Relaxed structures: R-3m KYS2(10-14) on F-43m SiC(110)

3 cells of KYS2(10-14) on 8 of SiC(110), with [20-2-1] along [001]; the film is strained by +1.9% and +0.8% in the plane and −0.2% along its normal. The learned potential PET-MAD placed the film on the substrate, for up to three pairs of terminations. DFT then relaxed up to 6 Å on each side of the interface, with the rest of the substrate held and the rest of the film rigid, and the same atoms of each slab alone.

The interface (96 C, 21 K, 42 S, 96 Si and 21 Y atoms), relaxed in r2SCAN+rVV10:
276
Lattice="0 8.7007 0 -12.3046 0 0 0 0 50.4" pbc="T T F"
C -9.231 1.129 6.732
C -6.155 1.129 6.732
C -3.079 1.129 6.732
C -0.002 1.129 6.732
C -9.231 5.479 6.732
C -6.155 5.479 6.732
C -3.079 5.479 6.732
C -0.002 5.479 6.732
Si -10.77 1.952 6.97
Si -7.694 1.952 6.97
Si -4.618 1.952 6.97
Si -1.542 1.952 6.97
Si -10.77 6.303 6.97
Si -7.694 6.303 6.97
Si -4.618 6.303 6.97
Si -1.542 6.303 6.97
Si -9.23 0.003 8.201
Si -6.154 0.003 8.201
Si -3.077 0.003 8.201
Si -0.001 0.003 8.201
C -10.768 3.291 8.239
C -7.692 3.291 8.239
C -4.616 3.291 8.239
C -1.54 3.291 8.239
Si -9.23 4.353 8.201
Si -6.154 4.353 8.201
Si -3.077 4.353 8.201
Si -0.001 4.353 8.201
C -10.768 7.641 8.239
C -7.692 7.641 8.239
C -4.616 7.641 8.239
C -1.54 7.641 8.239
C -9.23 1.085 9.783
C -6.154 1.085 9.783
C -3.078 1.085 9.783
C -0.002 1.085 9.783
Si -10.768 2.173 9.81
Si -7.692 2.173 9.81
Si -4.616 2.173 9.81
Si -1.539 2.173 9.81
C -9.23 5.435 9.783
C -6.154 5.435 9.783
C -3.078 5.435 9.783
C -0.002 5.435 9.783
Si -10.768 6.523 9.81
Si -7.692 6.523 9.81
Si -4.616 6.523 9.81
Si -1.539 6.523 9.81
Si -9.229 0.003 11.324
Si -6.153 0.003 11.324
Si -3.077 0.003 11.324
Si -0.001 0.003 11.324
C -10.768 3.267 11.328
C -7.692 3.267 11.328
C -4.616 3.267 11.328
C -1.54 3.267 11.328
Si -9.229 4.353 11.324
Si -6.153 4.353 11.324
Si -3.077 4.353 11.324
Si -0.001 4.353 11.324
C -10.768 7.617 11.328
C -7.692 7.617 11.328
C -4.616 7.617 11.328
C -1.54 7.617 11.328
C -9.229 1.088 12.863
C -6.152 1.088 12.863
C -3.076 1.088 12.863
C 0 1.088 12.863
Si -10.767 2.175 12.863
Si -7.69 2.175 12.863
Si -4.614 2.175 12.863
Si -1.538 2.175 12.863
C -9.229 5.438 12.863
C -6.152 5.438 12.863
C -3.076 5.438 12.863
C 0 5.438 12.863
Si -10.767 6.526 12.863
Si -7.69 6.526 12.863
Si -4.614 6.526 12.863
Si -1.538 6.526 12.863
Si -9.229 0 14.401
Si -6.152 0 14.401
Si -3.076 0 14.401
Si 0 0 14.401
C -10.767 3.263 14.401
C -7.69 3.263 14.401
C -4.614 3.263 14.401
C -1.538 3.263 14.401
Si -9.229 4.35 14.401
Si -6.152 4.35 14.401
Si -3.076 4.35 14.401
Si 0 4.35 14.401
C -10.767 7.613 14.401
C -7.69 7.613 14.401
C -4.614 7.613 14.401
C -1.538 7.613 14.401
C -9.229 1.088 15.939
C -6.152 1.088 15.939
C -3.076 1.088 15.939
C 0 1.088 15.939
Si -10.767 2.175 15.939
Si -7.69 2.175 15.939
Si -4.614 2.175 15.939
Si -1.538 2.175 15.939
C -9.229 5.438 15.939
C -6.152 5.438 15.939
C -3.076 5.438 15.939
C 0 5.438 15.939
Si -10.767 6.526 15.939
Si -7.69 6.526 15.939
Si -4.614 6.526 15.939
Si -1.538 6.526 15.939
Si -9.229 0 17.477
Si -6.152 0 17.477
Si -3.076 0 17.477
Si 0 0 17.477
C -10.767 3.263 17.477
C -7.69 3.263 17.477
C -4.614 3.263 17.477
C -1.538 3.263 17.477
Si -9.229 4.35 17.477
Si -6.152 4.35 17.477
Si -3.076 4.35 17.477
Si 0 4.35 17.477
C -10.767 7.613 17.477
C -7.69 7.613 17.477
C -4.614 7.613 17.477
C -1.538 7.613 17.477
C -12.297 1.09 19.018
C -9.228 1.083 19.05
C -6.16 1.087 19.024
C -3.077 1.104 18.976
Si -10.756 2.187 19.038
Si -7.699 2.188 19.041
Si -4.629 2.178 19
Si -1.526 2.178 18.998
C -12.294 5.438 19.026
C -9.228 5.434 19.043
C -6.164 5.438 19.027
C -3.076 5.445 19.004
Si -10.757 6.53 19.035
Si -7.7 6.532 19.037
Si -4.628 6.517 19.003
Si -1.526 6.518 19.002
Si -3.077 8.679 20.448
C -4.63 3.264 20.518
C -1.524 3.265 20.513
Si -3.077 4.323 20.5
C -4.615 7.599 20.53
C -1.537 7.6 20.527
Si -12.295 8.687 20.541
Si -9.228 0.006 20.62
C -10.761 3.258 20.587
C -7.696 3.258 20.591
Si -12.293 4.353 20.574
Si -9.229 4.362 20.618
Si -6.165 4.354 20.578
C -10.765 7.604 20.593
C -7.693 7.604 20.598
Si -6.162 8.688 20.555
C -3.077 1.141 21.933
Si -1.527 2.17 22.048
C -6.15 1.093 22.118
C -0.003 1.098 22.094
Si -4.629 2.171 22.058
C -3.076 5.434 22.073
Si -4.602 6.507 22.086
Si -1.55 6.506 22.08
C -9.23 1.11 22.217
Si -10.772 2.21 22.197
Si -7.685 2.209 22.205
C -9.229 5.475 22.212
C -6.133 5.456 22.158
C -0.022 5.454 22.153
Si -10.783 6.526 22.178
Si -7.676 6.531 22.187
Si -3.074 8.563 23.153
Si -3.075 4.041 23.278
C -1.566 3.176 23.548
Si -6.076 8.578 23.512
Si -0.07 8.568 23.456
C -4.587 3.188 23.554
C -10.811 3.321 23.643
C -7.654 3.326 23.647
Si -6.073 4.225 23.615
Si -0.086 4.218 23.603
C -4.519 7.641 23.58
C -1.626 7.642 23.571
Si -9.234 4.238 23.686
C -10.823 7.664 23.692
C -7.638 7.666 23.7
Si -9.23 8.61 23.684
Y -3.095 7.016 25.628
S -0.819 5.144 25.67
S -5.393 5.154 25.673
S -9.266 5.158 25.789
K -3.108 2.524 25.985
Y -11.269 7.033 26.001
Y -7.274 7.025 26.009
S -5.295 0.242 26.145
S -9.264 0.333 26.066
S -0.968 0.218 26.2
K -11.358 2.601 26.188
K -7.216 2.637 26.209
S -3.135 6.988 28.536
K -1.078 4.522 28.848
S -11.277 7.017 28.77
S -7.272 7.023 28.773
Y -5.177 0.147 28.906
Y -1.084 0.137 28.906
K -9.285 4.518 28.921
K -5.18 4.524 28.852
Y -9.281 0.196 28.966
S -11.328 2.037 29.147
S -3.133 2.022 29.093
S -7.233 2.038 29.15
S -9.284 0.178 31.672
S -5.183 0.178 31.672
S -1.081 0.178 31.672
Y -11.335 2.052 31.848
Y -7.233 2.052 31.848
Y -3.132 2.052 31.848
K -11.335 6.402 31.848
K -7.234 6.402 31.848
K -3.132 6.402 31.848
S -9.284 3.926 32.023
S -5.183 3.926 32.023
S -1.081 3.926 32.023
S -11.335 2.071 34.603
S -7.234 2.071 34.603
S -3.132 2.071 34.603
Y -9.284 3.945 34.778
Y -5.183 3.945 34.778
Y -1.081 3.945 34.778
K -9.284 8.296 34.778
K -5.183 8.296 34.778
K -1.081 8.296 34.778
S -11.335 5.819 34.954
S -7.234 5.819 34.954
S -3.132 5.819 34.954
S -9.284 3.965 37.534
S -5.183 3.965 37.534
S -1.081 3.965 37.534
K -11.335 1.488 37.709
K -7.234 1.488 37.709
K -3.132 1.488 37.709
Y -11.335 5.838 37.709
Y -7.233 5.838 37.709
Y -3.132 5.838 37.709
S -9.284 7.712 37.884
S -5.183 7.712 37.884
S -1.081 7.712 37.884
S -11.337 5.854 40.477
S -7.235 5.854 40.477
S -3.134 5.854 40.477
K -9.284 3.415 40.65
K -5.183 3.415 40.65
K -1.081 3.415 40.65
S -11.335 0.913 40.723
S -7.234 0.913 40.723
S -3.132 0.913 40.723
Y -9.285 7.7 40.653
Y -5.184 7.7 40.653
Y -1.082 7.7 40.653
Y -11.335 1.044 43.356
Y -7.233 1.044 43.356
Y -3.131 1.044 43.356
S -9.284 7.829 43.388
S -5.182 7.829 43.388
S -1.081 7.829 43.388
S -9.282 2.771 43.724
S -5.18 2.771 43.724
S -1.079 2.771 43.724
K -11.33 5.301 43.706
K -7.229 5.301 43.706
K -3.127 5.301 43.706

The strained slab of R-3m KYS2(10-14) alone (21 K, 42 S and 21 Y atoms), relaxed in r2SCAN+rVV10:
84
Lattice="0 8.7007 0 -12.3046 0 0 0 0 32" pbc="T T F"
K -11.37 2.592 7.059
K -7.269 2.593 7.062
K -3.168 2.594 7.052
S -9.321 5.13 7.061
S -5.22 5.13 7.061
S -1.118 5.13 7.061
S -9.322 0.065 7.391
S -5.22 0.065 7.391
S -1.119 0.065 7.391
Y -11.373 6.86 7.436
Y -7.271 6.86 7.436
Y -3.17 6.86 7.436
Y -9.322 0.201 10.137
Y -5.22 0.202 10.136
Y -1.119 0.202 10.136
K -9.32 4.485 10.143
K -5.22 4.485 10.144
K -1.118 4.485 10.144
S -11.373 6.994 10.062
S -7.271 6.994 10.062
S -3.17 6.994 10.062
S -11.373 2.044 10.301
S -7.271 2.044 10.301
S -3.17 2.045 10.301
S -9.322 0.187 12.901
S -5.221 0.187 12.901
S -1.119 0.187 12.901
Y -11.373 2.061 13.076
Y -7.271 2.061 13.076
Y -3.17 2.061 13.076
K -11.373 6.411 13.076
K -7.271 6.411 13.076
K -3.17 6.411 13.076
S -9.322 3.935 13.251
S -5.221 3.935 13.251
S -1.119 3.935 13.251
S -11.373 2.08 15.831
S -7.271 2.08 15.831
S -3.17 2.08 15.831
Y -9.322 3.954 16.007
Y -5.221 3.954 16.007
Y -1.119 3.954 16.007
K -9.322 8.304 16.006
K -5.221 8.304 16.006
K -1.119 8.304 16.006
S -11.373 5.828 16.182
S -7.271 5.828 16.182
S -3.17 5.828 16.182
S -9.322 3.974 18.762
S -5.221 3.974 18.762
S -1.119 3.974 18.762
K -11.373 1.497 18.937
K -7.271 1.497 18.937
K -3.17 1.497 18.937
Y -11.373 5.847 18.937
Y -7.271 5.847 18.937
Y -3.17 5.847 18.937
S -9.322 7.721 19.113
S -5.221 7.721 19.113
S -1.119 7.721 19.113
S -11.374 5.863 21.706
S -7.273 5.863 21.706
S -3.171 5.863 21.706
K -9.322 3.424 21.878
K -5.221 3.424 21.878
K -1.119 3.424 21.878
Y -9.323 7.709 21.881
Y -5.221 7.709 21.881
Y -1.12 7.709 21.881
S -11.373 0.921 21.951
S -7.272 0.921 21.951
S -3.17 0.921 21.951
Y -11.372 1.053 24.584
Y -7.271 1.053 24.584
Y -3.169 1.053 24.584
S -9.321 7.838 24.616
S -5.22 7.838 24.616
S -1.118 7.838 24.616
K -11.368 5.31 24.934
K -7.267 5.31 24.934
K -3.165 5.31 24.934
S -9.319 2.78 24.953
S -5.218 2.78 24.953
S -1.116 2.78 24.953
